Relaxed crystal structures

Rb3V5O14 (P31m), relaxed in r2SCAN:
{"group": "P31m", "cell": {"a": 8.657, "c": 5.37}, "sites": [["Rb", "3c", 0.6143, 0, 0], ["V", "3c", 0.2299, 0, 0.4937], ["V", "2b", "1/3", "2/3", 0.4775], ["O", "3c", 0.2537, 0, 0.789], ["O", "2b", "1/3", "2/3", 0.7803], ["O", "3c", 0.8325, 0, 0.4333], ["O", "6d", 0.4608, 0.1688, 0.3667]]}

Na3V5O14 (P31m), relaxed in r2SCAN:
{"group": "P31m", "cell": {"a": 8.62, "c": 4.78}, "sites": [["Na", "3c", 0.5906, 0, 0.02], ["V", "3c", 0.2251, 0, 0.41], ["V", "2b", "1/3", "2/3", 0.4216], ["O", "3c", 0.2333, 0, 0.7424], ["O", "2b", "1/3", "2/3", 0.7621], ["O", "3c", 0.828, 0, 0.3172], ["O", "6d", 0.4639, 0.1666, 0.2909]]}

Na3V5O14 (P1), relaxed in r2SCAN:
{"group": "P1", "cell": {"a": 8.533, "b": 8.61, "c": 5.593, "alpha": 111.69, "beta": 83.3, "gamma": 119.77}, "sites": [["Na", "1a", 0.6, 0.02, 0.01], ["Na", "1a", 0.9734, 0.6107, 0.0235], ["Na", "1a", 0.4376, 0.434, 0.0367], ["V", "1a", 0.246, 0.1056, 0.3663], ["V", "1a", 0.0279, 0.3392, 0.3666], ["V", "1a", 0.7914, 0.8967, 0.3875], ["V", "1a", 0.3557, 0.7751, 0.3577], ["V", "1a", 0.6909, 0.4541, 0.4392], ["O", "1a", 0.2676, 0.1872, 0.6727], ["O", "1a", 0.0563, 0.4285, 0.6732], ["O", "1a", 0.8048, 0.9993, 0.6921], ["O", "1a", 0.382, 0.8629, 0.6688], ["O", "1a", 0.7036, 0.5044, 0.7508], ["O", "1a", 0.8485, 1.1012, 0.2829], ["O", "1a", 1.0009, 0.9128, 0.2894], ["O", "1a", 0.1904, 0.2466, 0.2695], ["O", "1a", 0.4914, 0.2446, 0.2836], ["O", "1a", 0.8651, 0.4141, 0.2923], ["O", "1a", 0.6987, 0.633, 0.3573], ["O", "1a", 0.1978, 0.5335, 0.2375], ["O", "1a", 0.2886, 0.8935, 0.2337], ["O", "1a", 0.5582, 0.7931, 0.2252]]}

Zn2V2O7 (P21/c), relaxed in r2SCAN:
{"group": "P2_1/c", "cell": {"a": 6.628, "b": 8.355, "c": 9.456, "beta": 100.4}, "sites": [["Zn", "4e", 0.1465, 0.1222, 0.4641], ["Zn", "4e", 0.3058, 0.3897, 0.6822], ["V", "4e", 0.3606, 0.7577, 0.5315], ["V", "4e", 0.1937, 0.0193, 0.814], ["O", "4e", 0.6083, 0.1298, 0.1222], ["O", "4e", 0.4294, 0.1297, 0.398], ["O", "4e", 0.1703, 0.37, 0.4599], ["O", "4e", 0.2538, 0.3587, 0.1843], ["O", "4e", 0.6772, 0.374, 0.3472], ["O", "4e", 0.0269, 0.0798, 0.2477], ["O", "4e", 0.8504, 0.3775, 0.0043]]}

Yb2V2O7 (Fd-3m), relaxed in r2SCAN:
{"group": "Fd-3m", "origin": 2, "cell": {"a": 9.937}, "sites": [["Yb", "16d", 0.5, 0.5, 0.5], ["V", "16c", 0, 0, 0], ["O", "48f", 0.3266, 0.125, 0.125], ["O", "8b", 0.375, 0.375, 0.375]]}

K6Nb5V5O28 (Cm), relaxed in r2SCAN:
{"group": "Cm", "cell": {"a": 9.107, "b": 15.808, "c": 9.033, "beta": 90.32}, "sites": [["K", "2a", 0.609, 0, 0], ["K", "4b", 0.6932, 0.2986, -0.0013], ["K", "2a", 0.5722, 0, 0.5071], ["K", "4b", 0.6885, 0.3041, 0.5074], ["Nb", "2a", 0.2268, 0, 0.234], ["Nb", "4b", 0.8806, 0.1162, 0.252], ["V", "2a", 0.2154, 0, 0.7567], ["Nb", "4b", 0.8767, 0.1155, 0.7348], ["V", "4b", -0.0087, 0.3338, 0.2436], ["V", "4b", -0.0114, 0.337, 0.7472], ["O", "2a", 0.2472, 0, 0.4254], ["O", "4b", 0.8854, 0.1257, 0.4462], ["O", "2a", 0.2256, 0, 0.9349], ["O", "4b", 0.8626, 0.1188, 0.9282], ["O", "4b", -0.0201, 0.3362, 0.4229], ["O", "4b", 0.001, 0.3337, 0.9264], ["O", "2a", 0.8172, 0, 0.2216], ["O", "4b", 0.0813, 0.0891, 0.2033], ["O", "2a", 0.8216, 0, 0.6904], ["O", "4b", 0.0862, 0.0827, 0.7152], ["O", "4b", 0.3825, 0.085, 0.1756], ["O", "4b", 0.6745, 0.1519, 0.198], ["O", "4b", 0.9274, 0.2358, 0.1863], ["O", "4b", 0.3698, 0.0815, 0.7023], ["O", "4b", 0.6655, 0.1461, 0.6818], ["O", "4b", 0.9245, 0.2377, 0.6906]]}

K6Ta5V5O28 (Cm), relaxed in r2SCAN:
{"group": "Cm", "cell": {"a": 9.276, "b": 16.103, "c": 8.103, "beta": 90.23}, "sites": [["K", "2a", 0.605, 0, 0], ["K", "4b", 0.6939, 0.2981, -0.0088], ["K", "2a", 0.5824, 0, 0.4963], ["K", "4b", 0.6874, 0.3054, 0.5033], ["Ta", "2a", 0.2231, 0, 0.2483], ["Ta", "4b", 0.8824, 0.1149, 0.2398], ["V", "2a", 0.2129, 0, 0.7516], ["Ta", "4b", 0.8774, 0.1146, 0.7381], ["V", "4b", 0.9923, 0.3319, 0.2546], ["V", "4b", 0.9905, 0.3381, 0.754], ["O", "2a", 0.2236, 0, 0.4682], ["O", "4b", 0.8914, 0.1255, 0.4652], ["O", "2a", 0.2381, 0, 0.9516], ["O", "4b", 0.864, 0.1136, 0.9643], ["O", "4b", 0.9825, 0.3254, 0.4546], ["O", "4b", 1.0019, 0.3427, 0.9544], ["O", "2a", 0.8185, 0, 0.2321], ["O", "4b", 0.0844, 0.0886, 0.2077], ["O", "2a", 0.8232, 0, 0.7014], ["O", "4b", 0.0853, 0.0823, 0.7298], ["O", "4b", 0.3815, 0.0834, 0.2115], ["O", "4b", 0.6748, 0.1518, 0.2207], ["O", "4b", 0.9288, 0.2355, 0.1904], ["O", "4b", 0.372, 0.0837, 0.7052], ["O", "4b", 0.6713, 0.1452, 0.6965], ["O", "4b", 0.9285, 0.2357, 0.7247]]}

K6Nb5V5O28 (P31m), relaxed in r2SCAN:
{"group": "P31m", "cell": {"a": 9.102, "c": 9.115}, "sites": [["K", "3c", 0.5828, 0, 0], ["K", "3c", 0.6704, 0, 0.4997], ["Nb", "3c", 0.2259, 0, 0.224], ["V", "2b", "1/3", "2/3", 0.2694], ["O", "3c", 0.2073, 0, 0.4139], ["O", "2b", "1/3", "2/3", 0.4519], ["O", "3c", 0.8191, 0, 0.1725], ["O", "6d", 0.478, 0.1711, 0.2043], ["V", "3c", 0.2243, 0, 0.7727], ["Nb", "2b", "1/3", "2/3", 0.7243], ["O", "3c", 0.2648, 0, 0.9463], ["O", "2b", "1/3", "2/3", 0.9171], ["O", "3c", 0.8411, 0, 0.7541], ["O", "6d", 0.4367, 0.1645, 0.6921]]}

Rb6Ta5V5O28 (Cm), relaxed in r2SCAN:
{"group": "Cm", "cell": {"a": 9.348, "b": 16.218, "c": 8.2, "beta": 90.23}, "sites": [["Rb", "2a", 0.605, 0, 0], ["Rb", "4b", 0.6986, 0.3014, 0.9995], ["Rb", "2a", 0.6007, 0, 0.5052], ["Rb", "4b", 0.6991, 0.3023, 0.5065], ["Ta", "2a", 0.231, 0, 0.2643], ["Ta", "4b", 0.8881, 0.1144, 0.2537], ["V", "2a", 0.2182, 0, 0.7618], ["Ta", "4b", 0.8861, 0.1152, 0.7528], ["V", "4b", 1.001, 0.3338, 0.2657], ["V", "4b", 0.9975, 0.3364, 0.7676], ["O", "2a", 0.2405, 0, 0.481], ["O", "4b", 0.8854, 0.1208, 0.4767], ["O", "2a", 0.2384, 0, 0.9602], ["O", "4b", 0.883, 0.1196, 0.9758], ["O", "4b", 1.0002, 0.3338, 0.4639], ["O", "4b", 1.0008, 0.3345, 0.9661], ["O", "2a", 0.8295, 0, 0.2331], ["O", "4b", 0.0886, 0.0861, 0.2304], ["O", "2a", 0.8359, 0, 0.7282], ["O", "4b", 0.0918, 0.0808, 0.7353], ["O", "4b", 0.3843, 0.0849, 0.2192], ["O", "4b", 0.6808, 0.1487, 0.2217], ["O", "4b", 0.9385, 0.2352, 0.2199], ["O", "4b", 0.38, 0.0854, 0.7239], ["O", "4b", 0.6794, 0.1439, 0.7222], ["O", "4b", 0.9405, 0.2348, 0.7223]]}

Rb6Ta5V5O28 (Pm), relaxed in r2SCAN:
{"group": "Pm", "cell": {"a": 9.338, "b": 16.211, "c": 4.099, "beta": 90.18}, "sites": [["Rb", "1a", 0.603, 0, 0.005], ["Rb", "1b", 0.1001, 0.5, 0.008], ["Rb", "2c", 0.6959, 0.3049, 0.0097], ["Rb", "2c", 0.1955, 0.2021, 0.0053], ["Ta", "1a", 0.2284, 0, 0.5082], ["Ta", "2c", 0.8862, 0.1153, 0.5088], ["V", "1b", 0.7182, 0.5, 0.5405], ["Ta", "2c", 0.3842, 0.3858, 0.5092], ["V", "2c", 0.9927, 0.3378, 0.5359], ["V", "2c", 0.4998, 0.167, 0.5355], ["O", "1a", 0.2397, 0, 0.9537], ["O", "2c", 0.881, 0.1209, 0.9549], ["O", "1b", 0.7327, 0.5, 0.9307], ["O", "2c", 0.3817, 0.3802, 0.9555], ["O", "2c", 0.9948, 0.3369, 0.9331], ["O", "2c", 0.4991, 0.1676, 0.9316], ["O", "1a", 0.8301, 0, 0.467], ["O", "2c", 0.0871, 0.0872, 0.4638], ["O", "1b", 0.3297, 0.5, 0.4613], ["O", "2c", 0.5881, 0.4196, 0.4719], ["O", "2c", 0.384, 0.0862, 0.4429], ["O", "2c", 0.6782, 0.148, 0.4435], ["O", "2c", 0.9338, 0.2374, 0.4472], ["O", "2c", 0.8738, 0.4171, 0.4472], ["O", "2c", 0.1759, 0.3555, 0.4495], ["O", "2c", 0.4393, 0.2667, 0.4423]]}

Rb6Ta5V5O28 (Pm), relaxed in r2SCAN:
{"group": "Pm", "cell": {"a": 9.382, "b": 16.286, "c": 4.022, "beta": 90.02}, "sites": [["Rb", "1a", 0.603, 0, 0.98], ["Rb", "1b", 0.0989, 0.5, 0.977], ["Rb", "2c", 0.6968, 0.3043, 0.9815], ["Rb", "2c", 0.1962, 0.2019, 0.9828], ["Ta", "1a", 0.228, 0, 0.5375], ["Ta", "2c", 0.8869, 0.1149, 0.5362], ["V", "1b", 0.7155, 0.5, 0.5721], ["Ta", "2c", 0.3839, 0.386, 0.5356], ["V", "2c", 0.9932, 0.3376, 0.4259], ["V", "2c", 0.5002, 0.1668, 0.4196], ["O", "1a", 0.2387, 0, 1], ["O", "2c", 0.8818, 0.1204, 1], ["O", "1b", 0.7294, 0.5, 0.9719], ["O", "2c", 0.3836, 0.3805, 1], ["O", "2c", 0.9971, 0.3361, 1.0193], ["O", "2c", 0.4992, 0.1674, 1.0142], ["O", "1a", 0.8312, 0, 0.5012], ["O", "2c", 0.0873, 0.087, 0.4991], ["O", "1b", 0.3305, 0.5, 0.4966], ["O", "2c", 0.5883, 0.4199, 0.502], ["O", "2c", 0.3839, 0.0863, 0.5054], ["O", "2c", 0.6784, 0.1472, 0.5047], ["O", "2c", 0.9338, 0.2373, 0.5081], ["O", "2c", 0.8748, 0.4165, 0.5036], ["O", "2c", 0.177, 0.3557, 0.5092], ["O", "2c", 0.4409, 0.2668, 0.5046]]}
